Relaxed structures from a DFT study of Ir on Zr's site in ZrO2 (P21/c)

They can include metastable forms and reference structures, such as a clean host or a free molecule. Learned potentials proposed many of the starting structures, and made any amorphous part.

A periodic cell (IrO96Zr47, charge +1, net moment 2 μB), relaxed in r2SCAN:
144
Lattice="-4.2817 -10.4501 -5.2588 4.2817 -10.4501 5.2588 -11.1779 5.2251 5.2588" pbc="T T T"
Zr -3.385 -10.297 -3.736
O -4.952 -9.103 -2.771
O -4.477 -6.559 -2.506
O -4.499 -11.776 -2.447
O -2.625 -14.816 -1.807
O -7.778 -9.555 -1.83
O -2.631 -9.588 -1.811
O -2.599 -4.31 -1.849
Zr -6.066 -10.666 -1.508
Zr -6.044 -5.439 -1.515
Zr -3.818 -13.291 -1.092
Zr -8.963 -8.054 -1.102
Zr -3.812 -8.068 -1.116
O -2.094 -17.442 -0.821
O -7.256 -12.17 -0.793
O -2.084 -12.208 -0.814
O -12.4 -6.96 -0.806
O -7.239 -6.948 -0.805
O -2.095 -6.949 -0.812
O -0.264 -19.843 -0.209
O -5.395 -14.418 -0.105
O -0.234 -14.436 -0.118
O -10.53 -9.181 -0.121
O -5.383 -9.175 -0.12
O -0.263 -9.189 -0.12
O -10.56 -3.963 -0.114
O -0.24 -3.994 -0.107
O -5.361 -3.93 -0.139
O -4.919 -11.725 0.145
O -10.064 -6.496 0.113
O -4.913 -6.478 0.124
O -3.023 -3.456 0.74
O -3.065 -13.946 0.825
O -8.204 -8.726 0.809
O -3.06 -8.71 0.813
O -13.428 -3.498 0.808
O -8.212 -3.5 0.805
Zr -1.361 -18.084 1.113
Zr -1.346 -12.854 1.103
Zr -6.487 -12.842 1.113
Zr -11.628 -7.636 1.099
Zr -6.483 -7.61 1.11
Zr -1.352 -7.601 1.104
Zr -11.669 -2.403 1.098
Zr -6.487 -2.391 1.093
Zr -1.29 -2.353 1.122
Zr -4.256 -15.457 1.541
Zr 0.89 -15.475 1.522
Zr -9.397 -10.24 1.518
Zr -4.252 -10.227 1.529
Zr 0.826 -10.23 1.466
Zr -9.407 -5.009 1.526
Zr -4.239 -4.966 1.499
Zr 0.897 -5.009 1.53
Zr -4.251 0.212 1.528
O -2.524 -16.572 1.819
O -7.682 -11.344 1.829
O -2.508 -11.317 1.813
O -12.8 -6.11 1.824
O -7.682 -6.11 1.828
O -2.526 -6.078 1.805
O -7.682 -0.882 1.812
O -2.527 -0.878 1.826
O -5.833 -14.336 2.52
O -0.657 -14.315 2.515
O -10.978 -9.135 2.511
O -5.826 -9.106 2.518
O -0.619 -9.092 2.529
O -10.988 -3.884 2.512
O -5.827 -3.877 2.498
O -0.659 -3.862 2.521
O -5.831 1.343 2.511
O -5.365 -17.016 2.741
O -10.506 -11.838 2.731
O -0.179 -11.765 2.743
O -10.489 -6.588 2.745
O -10.517 -1.34 2.748
O -5.352 -1.34 2.736
O -5.348 -11.795 2.759
O -5.347 -6.556 2.763
O -0.219 -6.552 2.755
O -8.666 -14.79 3.412
O -3.495 -14.796 3.438
O -8.648 -9.579 3.436
O -3.488 -9.557 3.437
O 1.727 -9.559 3.448
O -8.655 -4.346 3.439
O -3.485 -4.304 3.404
O -8.654 0.878 3.441
Zr -6.934 -15.904 3.738
Zr -12.078 -10.692 3.723
Zr -6.931 -10.687 3.741
Zr -1.779 -10.672 3.74
Zr -12.088 -5.461 3.718
Zr -6.933 -5.448 3.735
Zr -1.791 -5.424 3.728
Zr -12.077 -0.224 3.737
Zr -6.935 -0.206 3.726
Zr 0.514 -13.25 4.125
Zr -9.842 -8.079 4.143
Zr -9.855 -2.835 4.147
Zr -4.697 -2.819 4.147
Zr -9.861 -13.321 4.163
Zr -4.695 -13.288 4.162
Zr -4.692 -8.057 4.156
Zr 0.422 -7.999 4.187
Zr -9.862 2.402 4.214
O -8.135 -12.203 4.447
O -2.964 -12.18 4.444
O 2.331 -12.057 4.393
O -8.132 -1.735 4.444
O -8.126 -6.955 4.467
O -2.971 -6.937 4.452
O -1.125 -9.175 5.14
O -6.26 -3.96 5.138
O -6.275 -9.185 5.15
O -10.962 -11.777 5.375
O -5.803 -11.729 5.385
O -0.617 -11.711 5.361
O -10.942 -6.502 5.369
O -5.801 -6.512 5.429
O -0.624 -6.508 5.374
O -10.939 -1.292 5.384
O -5.798 -1.269 5.365
O -10.778 3.764 5.581
O 1.206 -8.723 6.049
O -9.087 -8.737 6.053
O -3.936 -8.725 6.062
O -9.1 -3.526 6.067
O -3.935 -3.507 6.057
O -9.034 1.663 6.06
Zr -7.388 -2.382 6.333
Zr -7.378 -7.66 6.358
Zr -2.222 -7.629 6.367
Zr -5.122 -10.232 6.796
Zr -5.111 -4.997 6.774
O -8.558 -11.332 7.073
O -8.618 -6.148 7.097
O -3.434 -6.13 7.088
O -8.569 -0.909 7.087
O -6.681 -9.063 7.783
O -6.793 -3.907 7.772
O -6.346 -6.457 8.129
Ir -7.881 -5.338 8.757

A periodic cell (IrO96Zr47, net moment 1 μB), relaxed in r2SCAN:
144
Lattice="-4.2817 -10.4501 -5.2588 4.2817 -10.4501 5.2588 -11.1779 5.2251 5.2588" pbc="T T T"
Zr -3.392 -10.273 -3.745
O -4.956 -9.105 -2.753
O -4.492 -11.778 -2.475
O -4.473 -6.566 -2.509
O -2.626 -14.804 -1.813
O -7.782 -9.562 -1.818
O -2.631 -9.584 -1.811
O -2.613 -4.336 -1.831
Zr -6.063 -10.669 -1.513
Zr -6.038 -5.434 -1.521
Zr -3.821 -13.287 -1.102
Zr -8.964 -8.054 -1.101
Zr -3.814 -8.066 -1.112
O -2.093 -17.416 -0.81
O -7.254 -12.176 -0.796
O -2.085 -12.2 -0.814
O -12.389 -6.967 -0.815
O -2.09 -6.959 -0.816
O -7.239 -6.948 -0.806
O -0.264 -19.755 -0.156
O -5.396 -14.41 -0.114
O -0.234 -14.423 -0.118
O -10.534 -9.182 -0.119
O -5.39 -9.177 -0.115
O -0.256 -9.185 -0.117
O -10.555 -3.962 -0.117
O -0.239 -3.98 -0.117
O -5.369 -3.936 -0.128
O -4.92 -11.722 0.133
O -10.063 -6.495 0.117
O -4.91 -6.482 0.121
O -3.066 -13.945 0.816
O -8.209 -8.72 0.814
O -3.067 -8.71 0.817
O -13.404 -3.496 0.813
O -8.213 -3.501 0.806
O -3.035 -3.463 0.771
Zr -1.346 -18.089 1.104
Zr -1.344 -12.85 1.107
Zr -6.493 -12.846 1.111
Zr -11.638 -7.629 1.1
Zr -6.485 -7.611 1.106
Zr -1.347 -7.605 1.103
Zr -11.662 -2.399 1.097
Zr -6.484 -2.395 1.096
Zr -1.309 -2.342 1.09
Zr -4.248 -15.461 1.532
Zr 0.895 -15.466 1.526
Zr -9.403 -10.236 1.524
Zr -4.256 -10.229 1.53
Zr 0.845 -10.224 1.509
Zr -9.409 -5.008 1.527
Zr -4.242 -4.974 1.506
Zr 0.895 -5 1.525
Zr -4.252 0.217 1.527
O -2.519 -16.563 1.819
O -7.681 -11.334 1.826
O -2.524 -11.325 1.814
O -12.809 -6.104 1.818
O -7.685 -6.113 1.831
O -2.523 -6.082 1.804
O -7.68 -0.882 1.814
O -2.533 -0.875 1.838
O -5.828 -14.337 2.515
O -0.661 -14.321 2.51
O -10.978 -9.123 2.512
O -5.829 -9.105 2.518
O -0.66 -9.099 2.515
O -10.985 -3.884 2.512
O -5.828 -3.88 2.506
O -0.665 -3.865 2.512
O -5.831 1.344 2.511
O -5.357 -17.018 2.744
O -10.506 -11.825 2.739
O -0.202 -11.778 2.742
O -0.209 -6.563 2.75
O -10.51 -1.345 2.747
O -5.353 -1.343 2.744
O -5.354 -11.796 2.755
O -10.494 -6.58 2.751
O -5.348 -6.56 2.753
O -8.658 -14.792 3.424
O -3.493 -14.796 3.439
O -8.65 -9.571 3.443
O -3.498 -9.568 3.442
O 1.657 -9.566 3.446
O -8.65 -4.342 3.436
O -3.492 -4.323 3.422
O -8.655 0.88 3.44
Zr -6.932 -15.902 3.733
Zr -12.079 -10.685 3.729
Zr -6.935 -10.686 3.743
Zr -1.78 -10.673 3.741
Zr -12.087 -5.454 3.725
Zr -6.929 -5.448 3.736
Zr -1.777 -5.433 3.727
Zr -12.077 -0.224 3.735
Zr -6.936 -0.21 3.729
Zr 0.532 -13.235 4.14
Zr -9.873 -13.327 4.165
Zr -4.693 -13.29 4.158
Zr -9.841 -8.067 4.156
Zr -4.691 -8.058 4.155
Zr 0.456 -8.04 4.169
Zr -9.851 -2.838 4.152
Zr -4.694 -2.827 4.156
Zr -9.868 2.417 4.181
O -8.133 -12.198 4.448
O -2.969 -12.182 4.446
O 2.252 -12.088 4.428
O -2.965 -6.95 4.442
O -8.129 -1.733 4.448
O -8.128 -6.942 4.48
O -6.272 -9.184 5.15
O -1.123 -9.177 5.139
O -6.264 -3.962 5.144
O -10.949 -11.755 5.377
O -5.796 -11.727 5.381
O -0.634 -11.711 5.372
O -10.94 -6.497 5.38
O -5.789 -6.509 5.399
O -0.629 -6.497 5.375
O -10.939 -1.283 5.38
O -5.797 -1.269 5.373
O -10.813 3.826 5.504
O -9.087 -8.722 6.07
O -3.936 -8.719 6.066
O 1.202 -8.709 6.07
O -9.092 -3.524 6.062
O -3.941 -3.495 6.071
O -9.054 1.691 6.063
Zr -7.384 -2.386 6.349
Zr -7.359 -7.643 6.373
Zr -2.211 -7.623 6.36
Zr -5.119 -10.233 6.794
Zr -5.127 -5.011 6.787
O -8.552 -11.328 7.072
O -8.592 -6.141 7.125
O -3.413 -6.115 7.076
O -8.566 -0.898 7.084
O -6.69 -9.087 7.778
O -6.773 -3.896 7.778
O -6.266 -6.503 8.05
Ir -7.854 -5.353 8.79

A periodic cell (IrO96Zr47, charge -1), relaxed in r2SCAN:
144
Lattice="-4.2817 -10.4501 -5.2588 4.2817 -10.4501 5.2588 -11.1779 5.2251 5.2588" pbc="T T T"
Zr -3.392 -10.281 -3.746
O -4.959 -9.11 -2.743
O -4.504 -11.77 -2.452
O -4.471 -6.574 -2.513
O -2.628 -14.802 -1.811
O -7.793 -9.571 -1.807
O -2.627 -9.585 -1.808
O -2.617 -4.35 -1.83
Zr -6.067 -10.669 -1.506
Zr -6.031 -5.432 -1.526
Zr -3.824 -13.284 -1.102
Zr -8.963 -8.052 -1.099
Zr -3.813 -8.071 -1.113
O -2.088 -17.424 -0.811
O -7.257 -12.183 -0.797
O -2.089 -12.196 -0.813
O -12.378 -6.97 -0.814
O -7.232 -6.954 -0.813
O -2.089 -6.967 -0.82
O -0.239 -19.751 -0.132
O -5.398 -14.404 -0.117
O -0.239 -14.425 -0.118
O -10.528 -9.184 -0.118
O -5.395 -9.177 -0.113
O -0.248 -9.184 -0.112
O -10.549 -3.965 -0.116
O -0.238 -3.987 -0.119
O -5.373 -3.936 -0.127
O -4.927 -11.721 0.143
O -10.056 -6.495 0.12
O -4.907 -6.481 0.116
O -3.068 -13.94 0.819
O -8.21 -8.712 0.821
O -3.078 -8.708 0.819
O -13.383 -3.51 0.815
O -8.215 -3.492 0.815
O -3.036 -3.464 0.773
Zr -1.339 -18.106 1.097
Zr -6.5 -12.853 1.112
Zr -1.338 -12.846 1.107
Zr -11.639 -7.631 1.101
Zr -6.482 -7.61 1.104
Zr -1.349 -7.607 1.103
Zr -11.661 -2.402 1.097
Zr -6.48 -2.394 1.092
Zr -1.304 -2.329 1.077
Zr -4.241 -15.461 1.531
Zr 0.895 -15.468 1.523
Zr -9.403 -10.235 1.528
Zr -4.26 -10.231 1.534
Zr 0.868 -10.209 1.528
Zr -9.407 -5.009 1.529
Zr -4.242 -4.971 1.5
Zr 0.897 -4.994 1.521
Zr -4.252 0.222 1.525
O -2.509 -16.554 1.813
O -7.68 -11.332 1.821
O -2.532 -11.33 1.816
O -12.791 -6.102 1.826
O -7.675 -6.1 1.816
O -2.525 -6.079 1.8
O -7.675 -0.873 1.805
O -2.532 -0.865 1.833
O -5.823 -14.336 2.515
O -0.659 -14.323 2.506
O -10.976 -9.117 2.516
O -5.833 -9.104 2.517
O -0.718 -9.096 2.506
O -10.98 -3.883 2.516
O -5.828 -3.879 2.505
O -0.663 -3.859 2.508
O -5.833 1.35 2.513
O -5.352 -17.018 2.748
O -10.502 -11.809 2.745
O -0.205 -11.778 2.738
O -5.345 -6.562 2.747
O -0.212 -6.559 2.745
O -10.505 -1.346 2.747
O -5.355 -1.343 2.743
O -5.358 -11.799 2.76
O -10.481 -6.578 2.754
O -8.654 -14.794 3.427
O -3.492 -14.801 3.447
O -8.653 -9.581 3.444
O -3.509 -9.579 3.45
O -8.651 -4.351 3.444
O -3.494 -4.325 3.421
O -8.656 0.886 3.435
O 1.562 -9.552 3.461
Zr -6.932 -15.902 3.733
Zr -12.081 -10.689 3.733
Zr -6.939 -10.691 3.747
Zr -1.773 -10.667 3.736
Zr -12.079 -5.455 3.731
Zr -6.928 -5.454 3.735
Zr -1.777 -5.431 3.725
Zr -12.074 -0.226 3.735
Zr -6.939 -0.204 3.725
Zr 0.556 -13.224 4.141
Zr -9.885 -13.344 4.172
Zr -4.689 -13.288 4.16
Zr -9.838 -8.067 4.158
Zr -4.694 -8.059 4.154
Zr 0.446 -8.046 4.164
Zr -9.847 -2.837 4.155
Zr -4.698 -2.832 4.158
Zr -9.879 2.434 4.179
O -8.132 -12.202 4.449
O -2.965 -12.185 4.443
O 2.265 -12.107 4.405
O -8.105 -6.975 4.446
O -2.964 -6.953 4.434
O -8.124 -1.731 4.436
O -6.266 -9.194 5.147
O -1.136 -9.176 5.147
O -6.267 -3.966 5.137
O -10.944 -11.754 5.377
O -5.793 -11.731 5.383
O -0.631 -11.708 5.37
O -10.943 -6.498 5.378
O -5.787 -6.508 5.389
O -0.643 -6.481 5.382
O -10.937 -1.283 5.379
O -5.794 -1.268 5.372
O -10.757 3.765 5.587
O -9.084 -8.736 6.064
O -3.941 -8.708 6.069
O 1.187 -8.689 6.096
O -9.09 -3.502 6.064
O -3.947 -3.498 6.072
O -9.028 1.667 6.06
Zr -7.357 -7.639 6.381
Zr -2.213 -7.615 6.362
Zr -7.375 -2.376 6.352
Zr -5.121 -10.229 6.794
Zr -5.147 -5.021 6.799
O -8.598 -6.152 7.029
O -8.551 -11.335 7.072
O -3.404 -6.102 7.072
O -8.565 -0.896 7.088
O -6.7 -9.099 7.778
O -6.755 -3.857 7.754
O -6.218 -6.526 8.042
Ir -7.883 -5.323 8.714
